Relaxed structures from a DFT study of a neutral Sb atom on Ge's site in Cl-covered Ge(001)-2×1

They can include metastable forms and reference structures, such as a clean host or a free molecule. Learned potentials proposed many of the starting structures, and made any amorphous part.

A slab (Cl8Ge111H16Sb), relaxed in r2SCAN+rVV10 with the first 32 atoms held:
136
Lattice="11.3144 0 0 0 11.3144 0 0 0 35" pbc="T T F"
H 3.415 0.586 6
H 9.072 0.586 6
H 5.071 2.242 6
H 10.728 2.242 6
H 0.586 3.415 6
H 6.244 3.415 6
H 2.242 5.071 6
H 7.899 5.071 6
H 3.415 6.244 6
H 9.072 6.244 6
H 5.071 7.899 6
H 10.728 7.899 6
H 0.586 9.072 6
H 6.244 9.072 6
H 2.242 10.728 6
H 7.899 10.728 6
Ge 4.243 1.414 7
Ge 9.9 1.414 7
Ge 1.414 4.243 7
Ge 7.072 4.243 7
Ge 4.243 7.072 7
Ge 9.9 7.072 7
Ge 1.414 9.9 7
Ge 7.072 9.9 7
Ge 0 0 8.414
Ge 5.657 0 8.414
Ge 2.829 2.829 8.414
Ge 8.486 2.829 8.414
Ge 0 5.657 8.414
Ge 5.657 5.657 8.414
Ge 2.829 8.486 8.414
Ge 8.486 8.486 8.414
Ge 1.415 1.413 9.822
Ge 7.072 1.415 9.823
Ge 4.245 4.242 9.822
Ge 9.899 4.243 9.82
Ge 1.414 7.072 9.824
Ge 7.072 7.07 9.82
Ge 4.242 9.9 9.822
Ge 9.902 9.899 9.824
Ge 8.486 0.002 11.233
Ge 5.655 2.826 11.237
Ge 11.311 2.827 11.23
Ge 2.831 5.657 11.233
Ge 8.487 5.658 11.232
Ge 0.001 8.486 11.239
Ge 5.655 8.482 11.23
Ge 2.827 11.312 11.235
Ge 1.412 4.24 12.637
Ge 7.073 4.243 12.646
Ge 7.07 9.897 12.636
Ge 4.24 1.41 12.651
Ge 9.904 1.412 12.65
Ge 4.241 7.074 12.651
Ge 9.898 7.069 12.651
Ge 1.415 9.9 12.656
Ge 0.005 0.004 14.071
Ge 2.807 2.816 14.055
Ge 8.49 2.833 14.058
Ge 0.006 5.652 14.055
Ge 5.663 5.661 14.058
Ge 2.834 8.489 14.071
Ge 8.482 8.492 14.054
Ge 5.646 11.291 14.055
Ge 7.087 1.382 15.445
Ge 4.212 4.257 15.446
Ge 1.413 1.41 15.508
Ge 9.929 4.222 15.479
Ge 1.413 7.071 15.473
Ge 7.053 7.1 15.479
Ge 4.24 9.897 15.508
Ge 9.901 9.898 15.473
Ge 5.558 2.728 16.793
Ge 8.579 5.749 16.838
Ge 0.006 2.824 16.939
Ge 2.816 5.653 16.891
Ge 0.007 8.492 16.886
Ge 5.654 8.49 16.939
Ge 2.816 11.3 16.934
Ge 8.482 11.301 16.891
Ge 9.907 1.363 18.325
Sb 7.051 4.221 18.348
Ge 1.429 4.256 18.34
Ge 4.192 7.077 18.325
Ge 1.394 9.879 18.341
Ge 7.086 9.913 18.34
Ge 4.231 1.401 18.357
Ge 9.942 7.112 18.356
Ge 5.682 0.014 19.761
Ge 2.844 2.852 19.761
Ge 0.033 5.679 19.76
Ge 2.782 8.459 19.767
Ge 8.509 8.518 19.76
Ge 11.289 11.267 19.767
Ge 8.55 2.688 19.866
Ge 5.518 5.721 19.865
Ge 1.409 1.406 21.1
Ge 9.924 4.25 21.127
Ge 7.08 7.094 21.127
Ge 4.235 9.894 21.099
Ge 7.047 1.371 21.309
Ge 4.201 4.218 21.309
Ge 1.406 7.065 21.276
Ge 9.895 9.891 21.277
Ge 0.01 2.818 22.503
Ge 8.474 5.645 22.495
Ge 5.648 8.495 22.503
Ge 2.822 11.307 22.485
Ge 5.648 2.818 22.737
Ge 2.804 5.654 22.743
Ge 11.305 8.475 22.724
Ge 8.484 11.289 22.743
Ge 4.168 1.339 24.045
Ge 9.959 1.468 24.043
Ge 7.125 4.295 24.048
Ge 9.829 6.999 24.044
Ge 4.298 7.128 24.042
Ge 1.469 9.954 24.036
Ge 1.345 4.171 24.065
Ge 7.001 9.829 24.065
Ge 0.514 0.508 25.302
Ge 2.3 2.293 25.311
Ge 8.996 3.335 25.303
Ge 10.777 5.124 25.307
Ge 6.165 6.167 25.303
Ge 7.954 7.947 25.307
Ge 3.338 8.998 25.301
Ge 5.123 10.785 25.311
Cl 5.641 0.005 27.329
Cl 2.833 2.811 27.33
Cl 8.457 2.797 27.316
Cl 5.628 5.626 27.315
Cl 11.301 5.656 27.325
Cl 2.796 8.458 27.312
Cl 8.488 8.472 27.324
Cl 11.29 11.282 27.314

A slab (Cl8Ge111H16Sb), relaxed in r2SCAN+rVV10 with the first 32 atoms held:
136
Lattice="11.3144 0 0 0 11.3144 0 0 0 35" pbc="T T F"
H 3.415 0.586 6
H 9.072 0.586 6
H 5.071 2.242 6
H 10.728 2.242 6
H 0.586 3.415 6
H 6.244 3.415 6
H 2.242 5.071 6
H 7.899 5.071 6
H 3.415 6.244 6
H 9.072 6.244 6
H 5.071 7.899 6
H 10.728 7.899 6
H 0.586 9.072 6
H 6.244 9.072 6
H 2.242 10.728 6
H 7.899 10.728 6
Ge 4.243 1.414 7
Ge 9.9 1.414 7
Ge 1.414 4.243 7
Ge 7.072 4.243 7
Ge 4.243 7.072 7
Ge 9.9 7.072 7
Ge 1.414 9.9 7
Ge 7.072 9.9 7
Ge 0 0 8.414
Ge 5.657 0 8.414
Ge 2.829 2.829 8.414
Ge 8.486 2.829 8.414
Ge 0 5.657 8.414
Ge 5.657 5.657 8.414
Ge 2.829 8.486 8.414
Ge 8.486 8.486 8.414
Ge 1.415 1.415 9.826
Ge 7.079 1.402 9.821
Ge 4.244 4.244 9.824
Ge 9.912 4.236 9.818
Ge 1.402 7.078 9.821
Ge 7.071 7.071 9.821
Ge 4.236 9.912 9.818
Ge 9.9 9.9 9.83
Ge 2.826 0.003 11.244
Ge 0.004 2.826 11.244
Ge 5.643 2.801 11.225
Ge 2.801 5.643 11.225
Ge 8.517 5.675 11.219
Ge 5.675 8.516 11.219
Ge 8.492 0 11.251
Ge 0.001 8.492 11.251
Ge 7.174 4.149 12.574
Ge 4.149 7.173 12.574
Ge 4.242 1.404 12.672
Ge 9.916 1.408 12.667
Ge 1.404 4.241 12.672
Ge 9.909 7.072 12.673
Ge 1.408 9.915 12.667
Ge 7.073 9.908 12.673
Ge 0.012 0.012 14.094
Ge 2.798 2.797 14.078
Ge 8.526 2.812 14.11
Sb 5.671 5.671 14.096
Ge 11.312 5.655 14.094
Ge 2.813 8.525 14.11
Ge 8.513 8.513 14.08
Ge 5.655 11.311 14.093
Ge 1.409 1.408 15.544
Ge 7.076 1.41 15.497
Ge 9.914 4.248 15.539
Ge 1.41 7.076 15.497
Ge 4.249 9.914 15.539
Ge 9.917 9.917 15.504
Ge 4.148 4.148 15.597
Ge 7.179 7.178 15.642
Ge 8.494 0.008 16.915
Ge 5.68 2.805 16.942
Ge 2.805 5.681 16.943
Ge 0.008 8.495 16.915
Ge 2.834 0.007 16.972
Ge 0.007 2.834 16.972
Ge 8.525 5.647 17.002
Ge 5.648 8.525 17.002
Ge 4.266 1.428 18.38
Ge 9.886 1.403 18.363
Ge 7.057 4.231 18.374
Ge 1.427 4.267 18.38
Ge 4.23 7.058 18.374
Ge 9.944 7.104 18.381
Ge 1.402 9.887 18.363
Ge 7.104 9.945 18.381
Ge 5.698 0.042 19.801
Ge 8.465 2.804 19.786
Ge 2.868 2.869 19.785
Ge 5.634 5.635 19.788
Ge 0.041 5.698 19.801
Ge 2.803 8.466 19.786
Ge 8.527 8.528 19.785
Ge 11.291 11.292 19.778
Ge 1.421 1.422 21.106
Ge 9.904 4.252 21.114
Ge 7.081 7.082 21.109
Ge 4.251 9.906 21.114
Ge 7.081 1.429 21.3
Ge 4.25 4.252 21.294
Ge 1.427 7.083 21.3
Ge 9.91 9.912 21.29
Ge 2.836 0.01 22.49
Ge 0.009 2.837 22.49
Ge 8.491 5.668 22.495
Ge 5.666 8.493 22.494
Ge 8.497 0.011 22.741
Ge 5.667 2.842 22.745
Ge 2.841 5.668 22.745
Ge 0.009 8.499 22.741
Ge 4.184 1.359 24.043
Ge 9.977 1.49 24.046
Ge 1.358 4.185 24.042
Ge 9.843 7.017 24.044
Ge 7.016 9.844 24.044
Ge 1.489 9.978 24.046
Ge 7.145 4.322 24.051
Ge 4.321 7.146 24.051
Ge 0.534 0.535 25.304
Ge 2.315 2.316 25.302
Ge 9.02 3.363 25.3
Ge 10.802 5.146 25.298
Ge 6.193 6.194 25.31
Ge 7.974 7.976 25.304
Ge 3.362 9.021 25.299
Ge 5.144 10.803 25.297
Cl 0.001 0.004 27.319
Cl 5.676 0.021 27.312
Cl 8.493 2.834 27.317
Cl 2.851 2.853 27.315
Cl 0.022 5.678 27.312
Cl 5.662 5.664 27.326
Cl 2.832 8.493 27.316
Cl 8.512 8.513 27.317

A slab (Cl7Ge111H16Sb), relaxed in r2SCAN+rVV10 with the first 32 atoms held:
135
Lattice="11.3144 0 0 0 11.3144 0 0 0 35" pbc="T T F"
H 3.415 0.586 6
H 9.072 0.586 6
H 5.071 2.242 6
H 10.728 2.242 6
H 0.586 3.415 6
H 6.244 3.415 6
H 2.242 5.071 6
H 7.899 5.071 6
H 3.415 6.244 6
H 9.072 6.244 6
H 5.071 7.899 6
H 10.728 7.899 6
H 0.586 9.072 6
H 6.244 9.072 6
H 2.242 10.728 6
H 7.899 10.728 6
Ge 4.243 1.414 7
Ge 9.9 1.414 7
Ge 1.414 4.243 7
Ge 7.072 4.243 7
Ge 4.243 7.072 7
Ge 9.9 7.072 7
Ge 1.414 9.9 7
Ge 7.072 9.9 7
Ge 0 0 8.414
Ge 5.657 0 8.414
Ge 2.829 2.829 8.414
Ge 8.486 2.829 8.414
Ge 0 5.657 8.414
Ge 5.657 5.657 8.414
Ge 2.829 8.486 8.414
Ge 8.486 8.486 8.414
Ge 1.414 1.414 9.818
Ge 7.072 1.414 9.825
Ge 4.243 4.243 9.824
Ge 9.9 4.243 9.818
Ge 1.414 7.071 9.825
Ge 7.072 7.071 9.818
Ge 4.243 9.9 9.818
Ge 9.9 9.9 9.824
Ge 2.828 0 11.226
Ge 8.486 -0.001 11.238
Ge 0 2.828 11.226
Ge 5.657 2.829 11.238
Ge 2.829 5.657 11.238
Ge 8.485 5.657 11.226
Ge 0 8.485 11.238
Ge 5.657 8.485 11.226
Ge 4.237 1.409 12.644
Ge 9.905 1.419 12.644
Ge 1.409 4.237 12.644
Ge 7.076 4.248 12.644
Ge 4.248 7.076 12.644
Ge 9.894 7.066 12.644
Ge 1.419 9.905 12.644
Ge 7.066 9.894 12.644
Ge 0.007 0.007 14.058
Ge 2.821 2.821 14.057
Ge 8.492 2.835 14.055
Ge 11.306 5.649 14.056
Ge 5.664 5.664 14.058
Ge 2.835 8.492 14.055
Ge 8.478 8.478 14.057
Ge 5.649 11.306 14.055
Ge 7.07 1.414 15.445
Ge 4.242 4.242 15.449
Ge 1.414 7.07 15.446
Ge 9.899 9.9 15.448
Ge 1.414 1.414 15.492
Ge 9.899 4.242 15.49
Ge 7.072 7.072 15.493
Ge 4.242 9.899 15.49
Ge 8.484 0.001 16.849
Ge 0.001 8.484 16.85
Ge 2.829 -0.001 16.913
Ge -0.001 2.829 16.913
Ge 5.657 2.826 16.852
Ge 2.826 5.657 16.852
Ge 8.487 5.656 16.914
Ge 5.655 8.487 16.914
Ge 4.266 1.435 18.298
Ge 9.876 1.39 18.294
Ge 7.048 4.217 18.295
Ge 1.435 4.266 18.298
Ge 4.217 7.048 18.295
Ge 9.928 7.091 18.295
Ge 1.39 9.876 18.294
Ge 7.091 9.928 18.295
Ge 5.688 0.033 19.718
Ge 8.455 2.796 19.709
Ge 2.857 2.857 19.707
Ge 5.623 5.623 19.704
Ge 0.034 5.688 19.718
Ge 2.796 8.455 19.709
Ge 8.519 8.519 19.696
Ge 11.281 11.282 19.707
Ge 1.411 1.412 21.028
Ge 9.896 4.241 21.034
Ge 7.074 7.074 21.009
Ge 4.24 9.896 21.035
Ge 7.075 1.418 21.222
Ge 4.239 4.239 21.208
Ge 1.418 7.075 21.222
Ge 9.896 9.897 21.208
Ge 11.311 2.822 22.411
Ge 8.479 5.671 22.399
Ge 5.67 8.48 22.399
Ge 2.822 11.311 22.411
Ge 5.659 2.84 22.665
Ge 2.84 5.659 22.665
Ge 11.305 8.488 22.665
Ge 8.488 11.305 22.665
Ge 4.181 1.348 23.952
Ge 9.967 1.471 23.971
Ge 1.348 4.18 23.952
Ge 7.112 4.364 23.954
Ge 9.818 7.002 23.957
Ge 4.364 7.112 23.954
Ge 7.001 9.818 23.957
Ge 1.471 9.967 23.971
Ge 0.534 0.534 25.23
Ge 2.315 2.315 25.2
Ge 8.984 3.357 25.175
Ge 10.779 5.124 25.198
Ge 7.949 7.949 25.233
Ge 3.358 8.984 25.175
Ge 5.124 10.779 25.198
Sb 6.05 6.05 25.72
Cl 2.881 2.881 27.203
Cl 8.415 2.889 27.205
Cl 11.287 5.642 27.226
Cl 2.889 8.414 27.205
Cl 8.645 8.646 27.16
Cl 5.642 11.286 27.226
Cl 0.045 0.045 27.266
